Relaxed structures from a DFT study of gaseous COBr2; name: carbonyl bromide

They can include metastable forms and fragments. An ion may have rearranged or come apart. Learned potentials proposed many of the starting structures.

The neutral form of COBr2 (2 Br, 1 C and 1 O atoms, singlet), relaxed in ωB97X-D3(BJ):
4
pbc="F F F"
C 0.064 -0.145 -0.178
O 0.379 -0.856 -1.053
Br 0.004 1.755 -0.324
Br -0.447 -0.755 1.555

The cation of COBr2 (2 Br, 1 C and 1 O atoms, charge +1, doublet), relaxed in ωB97X-D3(BJ):
4
pbc="F F F"
C -0.462 -0.671 -0.087
O -0.203 -1.002 -1.124
Br 1.593 1.915 -0.314
Br -0.928 -0.242 1.526

The anion of COBr2 (2 Br, 1 C and 1 O atoms, charge -1, doublet), relaxed in ωB97X-D3(BJ):
4
pbc="F F F"
C 0.168 -0.156 -0.183
O 0.839 -0.763 -0.887
Br -0.278 2.15 -0.706
Br -0.729 -1.23 1.775
